Relaxed structures: I4/mmm Rb2HgO2(101) on I41/amd GdVO4(100)

3 cells of Rb2HgO2(101) on 2 of GdVO4(100), with [13-1] along [01-1]; the film is strained by +3.0% and −3.5% in the plane and +1.0% along its normal. The learned potential PET-MAD placed the film on the substrate, for up to three pairs of terminations. DFT then relaxed up to 6 Å on each side of the interface, with the rest of the substrate held and the rest of the film rigid, and the same atoms of each slab alone.

The interface (24 Gd, 15 Hg, 126 O, 30 Rb and 24 V atoms), relaxed in r2SCAN+rVV10:
219
Lattice="6.3167 7.1589 0 -6.3167 7.1589 0 0 0 53.76" pbc="T T F"
O -1.158 3.576 6.723
O -0.417 7.159 6.723
O 5.899 7.159 6.723
O -1.158 10.735 6.723
O 1.143 4.884 7.849
O 1.143 12.042 7.849
O 1.143 2.271 7.854
V 0.002 3.577 7.907
O -2.715 5.85 7.852
O 3.602 5.85 7.852
V -1.576 7.156 7.909
V 4.741 7.156 7.909
O -2.718 8.461 7.854
O 3.599 8.461 7.854
O 1.144 9.43 7.854
V 0.002 10.736 7.907
Gd -3.107 3.575 8.04
Gd -4.786 7.156 8.039
Gd 1.531 7.156 8.039
Gd -3.107 10.734 8.04
O -1.071 3.579 9.28
O -0.503 7.153 9.282
O 5.813 7.153 9.282
O -1.071 10.738 9.28
O 2.688 3.58 10.205
O -4.264 7.155 10.207
O 2.052 7.155 10.207
O 2.688 10.739 10.205
O 0.489 2.265 11.52
Gd -1.572 3.579 11.497
V 1.573 3.579 11.511
O 0.484 4.891 11.521
O -2.064 5.845 11.525
O 4.253 5.845 11.525
V -3.15 7.159 11.511
Gd -0.004 7.158 11.499
V 3.167 7.159 11.511
Gd 6.313 7.158 11.499
O -2.063 8.472 11.52
O 4.253 8.472 11.52
O 0.489 9.424 11.52
Gd -1.572 10.738 11.497
V 1.573 10.738 11.511
O 0.484 12.05 11.521
O 2.671 3.579 12.81
O -4.25 7.159 12.81
O 2.066 7.159 12.81
O 2.671 10.738 12.81
O -1.092 3.579 13.757
O -0.487 7.159 13.757
O 5.83 7.159 13.757
O -1.092 10.738 13.757
O 1.092 2.263 15.073
Gd -3.158 3.579 15.073
V 0 3.579 15.073
Gd 3.158 3.579 15.073
O 1.092 4.895 15.073
O -2.671 5.843 15.073
O 3.646 5.843 15.073
Gd -4.737 7.159 15.073
V -1.579 7.159 15.073
Gd 1.579 7.159 15.073
V 4.737 7.159 15.073
O -2.671 8.475 15.073
O 3.646 8.475 15.073
O 1.092 9.422 15.073
V 0 10.738 15.073
O 1.092 12.054 15.073
O -1.092 3.579 16.389
O -0.487 7.159 16.389
O 5.83 7.159 16.389
O -1.092 10.738 16.389
O 2.671 3.579 17.337
O -4.25 7.159 17.337
O 2.066 7.159 17.337
O 2.671 10.738 17.337
Gd 0 0 18.653
O 0.487 2.263 18.653
Gd -1.579 3.579 18.653
V 1.579 3.579 18.653
O 0.487 4.895 18.653
O -2.066 5.843 18.653
O 4.25 5.843 18.653
V -3.158 7.159 18.653
Gd 0 7.159 18.653
V 3.158 7.159 18.653
O -2.066 8.475 18.653
O 4.25 8.475 18.653
O 0.487 9.422 18.653
Gd -1.579 10.738 18.653
V 1.579 10.738 18.653
O 0.487 12.054 18.653
O 2.671 3.579 19.969
O -4.25 7.159 19.969
O 2.066 7.159 19.969
O 2.671 10.738 19.969
O -1.092 3.579 20.916
O -0.487 7.159 20.916
O 5.83 7.159 20.916
O -1.092 10.738 20.916
O -2.664 5.856 22.226
O 3.646 5.854 22.235
Gd -4.738 7.17 22.207
V -1.587 7.169 22.21
Gd 1.578 7.17 22.219
V 4.72 7.172 22.198
O -2.673 8.474 22.188
O 3.641 8.476 22.162
O 1.087 9.431 22.223
V -0.014 10.74 22.248
O 1.088 2.277 22.252
V -0.019 3.585 22.255
Gd 3.148 3.581 22.285
O 1.082 4.901 22.279
Gd 3.146 10.744 22.264
O 1.081 12.062 22.268
O -0.476 7.2 23.52
O 5.833 7.225 23.505
O -1.099 3.566 23.566
O -1.078 10.706 23.571
O -4.219 7.204 24.465
O 2.114 7.316 24.479
O 2.668 10.627 24.513
O 2.71 3.507 24.568
Gd 0.01 14.276 25.625
O 0.482 4.894 25.718
O 4.274 5.863 25.725
Gd 0.026 7.142 25.669
O 0.469 12.062 25.737
V 1.552 3.547 25.835
O -2.043 5.882 25.842
V 3.14 7.142 25.849
V -3.18 7.166 25.831
V 1.575 10.738 25.826
O 0.425 2.223 25.881
Gd -1.581 3.618 26.002
O -2.041 8.455 26.005
Gd -1.586 10.783 26.014
O 0.488 9.394 26.075
O 4.252 8.425 26.199
O 1.979 6.914 27.035
O -4.313 7.149 27.076
O 2.639 10.871 27.085
O 2.519 3.534 27.192
O -0.914 3.897 28.161
O -1.217 11.11 28.209
Rb 0.095 1.482 28.699
Rb -2.357 8.643 28.808
Rb 2.031 8.866 28.818
Hg -0.531 5.592 29.114
Hg 4.611 5.615 29.179
O 2.033 11.258 30.093
Hg -4.31 6.018 30.184
O -0.191 7.237 30.156
O 4.233 7.254 30.219
O -4.331 7.977 30.559
Rb -2.136 2.956 31.029
Rb 2.018 3.388 31.027
Rb -0.109 10.124 31.039
Rb 2.03 7.302 32.221
Rb -0.12 0.213 32.44
Rb -2.163 7.367 32.434
O -0.026 2.865 32.871
O -2.236 10.023 32.865
O 2.028 9.928 33.058
Hg -0.083 4.663 33.639
Hg -2.189 11.822 33.639
Hg 2.022 11.822 33.639
O -4.3 6.441 34.429
O -0.089 6.441 34.429
O 4.122 6.441 34.429
Rb -4.292 9.098 34.894
Rb -0.081 9.098 34.894
Rb 4.13 9.098 34.894
Rb -2.193 6.3 36.347
Rb 2.018 6.3 36.347
Rb -0.088 13.459 36.347
O -0.075 1.801 36.813
O -2.181 8.96 36.813
O 2.03 8.96 36.813
Hg -0.083 3.577 37.606
Hg -2.189 10.735 37.606
Hg 2.022 10.735 37.606
O -4.3 5.355 38.396
O -0.089 5.355 38.396
O 4.122 5.355 38.396
Rb -4.292 8.012 38.861
Rb -0.081 8.012 38.861
Rb 4.13 8.012 38.861
Rb -2.193 5.214 40.314
Rb 2.018 5.214 40.314
Rb -0.088 12.373 40.314
O -0.075 0.714 40.78
O -2.181 7.873 40.78
O 2.03 7.873 40.78
Hg -0.083 2.49 41.573
Hg -2.189 9.649 41.573
Hg 2.022 9.649 41.573
O -0.094 4.341 42.223
O -2.199 11.5 42.223
O 2.012 11.5 42.223
Rb -4.294 6.932 42.88
Rb -0.083 6.932 42.88
Rb 4.128 6.932 42.88
Rb -2.197 4.105 44.21
Rb 2.014 4.105 44.21
Rb -0.091 11.264 44.21
O -2.182 6.697 45.086
O 2.029 6.697 45.086
O -0.077 13.856 45.086
Hg -0.083 1.459 45.562
Hg -2.189 8.618 45.562
Hg 2.023 8.618 45.562
O -0.093 3.355 45.962
O -2.199 10.514 45.962
O 2.012 10.514 45.962
Rb -4.288 5.793 46.753
Rb -0.076 5.793 46.753
Rb 4.135 5.793 46.753

The strained slab of I4/mmm Rb2HgO2(101) alone (15 Hg, 30 O and 30 Rb atoms), relaxed in r2SCAN+rVV10:
75
Lattice="6.3167 7.1589 0 -6.3167 7.1589 0 0 0 32" pbc="T T F"
Rb -0.068 1.459 6.898
Rb -2.172 8.618 6.897
Rb 2.038 8.617 6.898
O -0.06 3.894 7.659
O -2.165 11.053 7.658
O 2.046 11.052 7.657
Hg -4.275 5.786 8.071
Hg -0.064 5.787 8.073
Hg 4.147 5.787 8.073
O -4.279 7.713 8.526
O -0.068 7.713 8.528
O 4.143 7.713 8.528
Rb -2.167 3.153 9.416
Rb 2.044 3.152 9.416
Rb -0.061 10.312 9.416
Rb -0.067 0.319 10.729
Rb -2.171 7.478 10.729
Rb 2.04 7.478 10.729
O -0.06 2.914 11.386
O -2.165 10.073 11.386
O 2.045 10.073 11.386
Hg -0.064 4.762 12.043
Hg 4.147 4.762 12.043
Hg 2.042 11.921 12.043
O -4.281 6.54 12.833
O -0.07 6.54 12.833
O 4.141 6.54 12.833
Rb -4.273 9.198 13.298
Rb -0.062 9.198 13.298
Rb 4.149 9.198 13.298
Rb -2.174 6.399 14.751
Rb 2.037 6.399 14.751
Rb -0.068 13.558 14.751
O -0.056 1.9 15.217
O -2.162 9.059 15.217
O 2.05 9.059 15.217
Hg -0.064 3.676 16.01
Hg -2.169 10.835 16.01
Hg 2.042 10.835 16.01
O -4.281 5.454 16.8
O -0.07 5.454 16.8
O 4.141 5.454 16.8
Rb -4.273 8.111 17.265
Rb -0.062 8.111 17.265
Rb 4.149 8.111 17.265
Rb -2.174 5.313 18.718
Rb 2.037 5.313 18.718
Rb -0.068 12.472 18.718
O -0.056 0.813 19.184
O -2.162 7.972 19.184
O 2.05 7.972 19.184
Hg -0.064 2.589 19.977
Hg -2.169 9.748 19.977
Hg 2.042 9.748 19.977
O -0.074 4.44 20.627
O -2.18 11.599 20.627
O 2.031 11.599 20.627
Rb -4.274 7.031 21.284
Rb -0.063 7.031 21.284
Rb 4.148 7.031 21.284
Rb -2.178 4.204 22.614
Rb 2.034 4.204 22.614
Rb -0.072 11.363 22.614
O -2.163 6.796 23.49
O 2.048 6.796 23.49
O -0.057 13.955 23.49
Hg -0.064 1.558 23.966
Hg -2.169 8.717 23.966
Hg 2.042 8.717 23.966
O -0.074 3.454 24.366
O -2.179 10.613 24.366
O 2.032 10.613 24.366
Rb -4.268 5.893 25.157
Rb -0.057 5.893 25.157
Rb 4.154 5.893 25.157
